Relaxed surfaces of Lu2UO6 (C2/c)

Miller indices refer to the conventional cell with roughly a = 16.6 Å, b = 10.8 Å, c = 5.3 Å, beta = 111.0°. A slab's termination, or an adsorbate's site, needn't be the most stable one. Unless it was free, the lattice is the bulk crystal's, which may come from another functional.

A (42-1) slab (32 Lu, 96 O and 16 U atoms), relaxed in r2SCAN:
144
Lattice="9.7782 0 0 3.1663 14.594 0 0 0 26.4248" pbc="T T F"
O 5.089 4.728 7.648
O 10.104 9.746 7.636
O 0.827 0.032 7.687
O 8.199 2.119 7.732
O 10.62 13.374 7.664
O 1.911 3.195 7.804
O 9.038 5.898 7.838
O 2.807 6.954 7.785
O 6.216 8.374 7.812
O 3.175 10.91 7.837
O 4.4 1.209 7.906
O 6.995 12.121 7.987
U 8.73 0.299 8.505
U 11.141 11.193 8.543
Lu 5.996 2.725 8.637
Lu 9.502 3.965 8.603
U 3.434 5.221 8.608
Lu 7.061 6.553 8.603
Lu 10.36 7.487 8.607
Lu 8.344 13.665 8.592
U 2.467 1.504 8.707
Lu 4.269 8.724 8.657
Lu 7.469 10.013 8.658
Lu 4.954 12.381 8.719
O 6.751 0.692 9.317
O 8.44 8.067 9.349
O 9.34 11.629 9.292
O 6.129 14.267 9.323
O 3.941 3.343 9.427
O 7.389 4.285 9.356
O 1.452 5.38 9.362
O 4.807 6.676 9.436
O 5.441 10.39 9.356
O 12.453 13.066 9.389
O 0.406 1.763 9.467
O 11.756 9.142 9.495
O 6.067 2.645 10.842
O 9.509 4.089 10.813
O 8.455 13.734 10.773
O 2.588 1.644 10.889
O 7.011 6.337 10.898
O 10.477 7.353 10.923
O 4.07 8.845 10.925
O 7.687 10.076 10.859
O 11.361 11.214 10.866
O 4.918 12.487 10.859
O 8.56 0.412 11.049
O 3.28 5.294 11.07
U 7.509 4.427 11.573
Lu 8.325 8.111 11.572
Lu 5.661 10.543 11.598
Lu 9.025 11.643 11.628
U 6.639 0.675 11.656
Lu 3.972 3.183 11.693
Lu 4.825 6.84 11.671
U 2.168 9.31 11.65
Lu 2.946 12.915 11.69
Lu 0.484 1.899 11.787
U 1.274 5.571 11.772
Lu 6.298 14.037 11.752
O 5.564 4.74 12.326
O 9.969 9.56 12.322
O 4.816 1.097 12.422
O 8.048 2.621 12.417
O 1.793 3.71 12.39
O 4.252 14.515 12.429
O 8.976 5.859 12.499
O 2.687 7.406 12.486
O 6.225 8.386 12.503
O 3.494 10.821 12.522
O 7.075 12.092 12.466
O 10.377 13.323 12.505
O 6.938 0.774 13.92
O 4.043 3.276 13.903
O 1.313 5.712 13.922
O 4.85 6.691 13.939
O 8.34 8.239 13.925
O 0.462 2.006 13.959
O 5.745 10.388 14.034
O 9.268 11.477 14.008
O 12.5 13.001 14.002
O 6.452 14.177 13.996
O 7.347 4.537 14.103
O 11.752 9.358 14.099
Lu 7.054 12.198 14.638
Lu 1.24 0.061 14.672
Lu 4.591 1.182 14.735
U 6.264 8.526 14.653
Lu 3.566 10.914 14.732
Lu 8.291 2.454 14.797
Lu 1.876 3.554 14.827
U 5.369 4.787 14.774
Lu 2.713 7.258 14.754
U 10.677 13.422 14.769
Lu 8.991 5.986 14.853
U 9.807 9.67 14.852
O 4.257 8.804 15.355
O 8.756 13.686 15.375
O 3.468 5.252 15.5
O 6.839 6.744 15.502
O 10.305 7.761 15.527
O 4.95 12.453 15.535
O 2.62 1.611 15.566
O 5.955 2.883 15.559
O 9.629 4.022 15.565
O 7.807 10.009 15.612
O 11.249 11.452 15.583
O 8.861 0.363 15.652
O 5.56 4.955 16.93
O 4.863 1.031 17.036
O 2.731 7.421 16.988
O 3.597 10.754 16.998
O 7.132 12.334 16.958
O 7.976 2.468 17.133
O 2.096 3.707 17.069
O 8.875 6.031 17.076
O 6.085 8.717 17.063
O 9.927 9.812 17.069
O 10.565 13.405 17.107
O 4.575 14.425 17.102
Lu 2.584 1.716 17.706
U 5.071 12.594 17.718
Lu 8.972 0.433 17.833
Lu 9.847 4.084 17.766
Lu 3.269 5.374 17.768
Lu 6.956 6.611 17.818
Lu 10.255 7.545 17.821
U 4.104 8.877 17.817
Lu 7.814 10.133 17.822
Lu 11.32 11.372 17.788
U 6.175 2.905 17.881
U 8.586 13.799 17.92
O 0.543 1.977 18.438
O 3.138 12.889 18.518
O 4.362 3.187 18.588
O 1.322 5.724 18.613
O 4.731 7.144 18.64
O 8.278 8.199 18.587
O 5.627 10.903 18.621
O 9.117 11.979 18.693
O 6.711 14.066 18.738
O 6.696 0.723 18.761
O 7.212 4.351 18.788
O 2.448 9.37 18.776

A (221) slab (32 Lu, 96 O and 16 U atoms), relaxed in r2SCAN with the first 70 atoms held:
144
Lattice="9.9392 0 0 -2.476 14.7268 0 0 0 26.543" pbc="T T F"
O 0.466 3.847 10.878
O -0.224 7.531 10.906
O 1.09 0.221 10.988
O -0.744 11.167 11.047
O 5.587 12.485 11.041
O 2.21 13.559 11.025
O 7.417 1.534 11.116
O 6.844 5.243 11.062
O 6.298 8.767 11.105
O 2.605 10.297 11.133
O 3.401 6.305 11.189
U 5.51 6.849 11.692
Lu 4.91 10.51 11.702
U 1.232 11.68 11.736
Lu 7.694 12.979 11.684
Lu 3.101 0.619 11.759
U 6.231 3.047 11.801
Lu 2.553 4.217 11.835
Lu -0.928 5.522 11.769
U 1.953 7.878 11.845
Lu -1.548 9.205 11.768
Lu 4.362 14.108 11.778
Lu -0.231 1.748 11.853
O 4.062 8.421 12.347
O 4.858 4.43 12.404
O 1.166 5.96 12.432
O 0.047 13.193 12.421
O 5.253 1.167 12.512
O 1.876 2.242 12.496
O 8.207 3.56 12.489
O 0.619 9.484 12.475
O 6.373 14.506 12.549
O 7.687 7.196 12.631
O 6.997 10.88 12.659
O 3.559 12.121 12.821
O 5.468 6.659 13.722
O 2.03 7.9 13.884
O 1.339 11.583 13.912
O 9.626 1.811 14.047
O 6.25 2.885 14.031
O 2.654 4.274 13.994
O 3.296 0.493 14.054
O 8.98 5.586 14.122
O -1.532 9.296 14.068
O -2.078 12.819 14.111
O 4.169 14.35 14.139
O 4.965 10.358 14.196
U 5.272 1.006 14.742
Lu 1.795 2.305 14.69
U 7.074 10.901 14.698
Lu 6.474 14.563 14.708
Lu 8.402 3.434 14.784
Lu 4.665 4.672 14.765
U 7.794 7.1 14.807
Lu 4.116 8.27 14.841
Lu 0.635 9.575 14.775
Lu 0.016 13.257 14.774
Lu 1.333 5.801 14.859
U 3.516 11.931 14.851
O 4.086 2.519 15.427
O 6.421 8.482 15.41
O 2.729 10.013 15.438
O 5.626 12.474 15.354
O 6.816 5.22 15.518
O 3.44 6.295 15.502
O -0.169 7.613 15.495
O 2.183 13.537 15.481
O 0.473 3.832 15.555
O -0.688 11.249 15.637
O 1.098 0.206 15.665
O 5.114 1.639 7.737
O 8.423 3.553 7.924
O 7.783 7.102 7.939
O 0.299 13.415 7.875
O 1.659 2.493 7.974
O 4.708 4.693 8.006
O 4.004 8.383 8.001
O 0.527 9.332 8.011
O 6.957 10.826 7.997
O 3.204 12.233 7.985
O 1.072 6.171 8.078
O 6.327 14.553 8.111
U -0.302 7.611 8.732
Lu 6.088 8.977 8.734
U 2.051 13.701 8.742
Lu 0.923 0.143 8.848
Lu 7.589 1.457 8.767
U 4.006 2.853 8.755
U 0.347 3.819 8.824
Lu 6.896 5.165 8.79
Lu 3.36 6.491 8.783
Lu 2.786 10.044 8.815
Lu -0.95 11.151 8.813
Lu 5.781 12.477 8.814
O 3.353 0.652 9.415
O 2.592 4.317 9.43
O 3.907 14.378 9.377
O 9.584 1.933 9.514
O 9.002 5.463 9.517
O 8.363 9.105 9.472
O 4.758 10.459 9.548
O -2.072 12.863 9.475
O 6.164 3.182 9.597
O 5.469 6.804 9.631
O 1.211 11.707 9.564
O 2.008 8.046 9.809
O 4.011 2.668 10.819
O 7.492 1.385 15.724
O 7.019 10.734 16.734
O 5.339 0.871 16.946
O 3.558 11.976 16.912
O 1.919 2.12 17.029
O 7.816 7.073 16.979
O 4.269 8.32 16.995
O 0.025 13.317 17.026
O 8.15 3.401 17.128
O 1.16 5.917 17.068
O 0.664 9.675 17.071
O 6.435 14.462 17.113
O 5.12 4.401 17.166
U 1.217 0.234 17.719
Lu 0.641 3.909 17.695
Lu 3.246 6.302 17.729
Lu 0.037 7.629 17.73
Lu 6.241 8.735 17.728
U 7.497 1.2 17.788
Lu 3.914 2.596 17.776
U 6.976 5.079 17.801
Lu 2.938 9.803 17.809
U -0.61 11.168 17.811
Lu 5.667 12.289 17.76
Lu 2.13 13.615 17.753
O 2.7 4.227 18.432
O 2.07 7.953 18.546
O -1.439 9.448 18.532
O 5.023 10.397 18.542
O -1.985 12.609 18.465
O 4.319 14.087 18.537
O 3.08 0.5 18.619
O -0.095 1.56 18.569
O 5.823 6.547 18.558
O 1.244 11.678 18.604
O 8.727 5.365 18.668
O 6.388 2.413 18.806
